Relaxed structures from a DFT study of gaseous SbO2; name: antimony dioxide

They can include metastable forms and fragments. An ion may have rearranged or come apart. Learned potentials proposed many of the starting structures.

The neutral form of SbO2 (2 O and 1 Sb atoms, doublet), relaxed in ωB97X-D3(BJ):
3
pbc="F F F"
Sb 0.232 0.693 0.248
O -1.331 -0.071 0.662
O 1.099 -0.623 -0.91

The cation of SbO2 (2 O and 1 Sb atoms, charge +1, triplet), relaxed in ωB97X-D3(BJ):
3
pbc="F F F"
Sb 0.271 0.802 0.204
O -1.308 -0.189 0.624
O 1.037 -0.613 -0.828

The anion of SbO2 (2 O and 1 Sb atoms, charge -1, singlet), relaxed in ωB97X-D3(BJ):
3
pbc="F F F"
Sb -0.605 0.145 -0.301
O 0.768 1.351 -0.102
O -0.163 -1.495 0.403
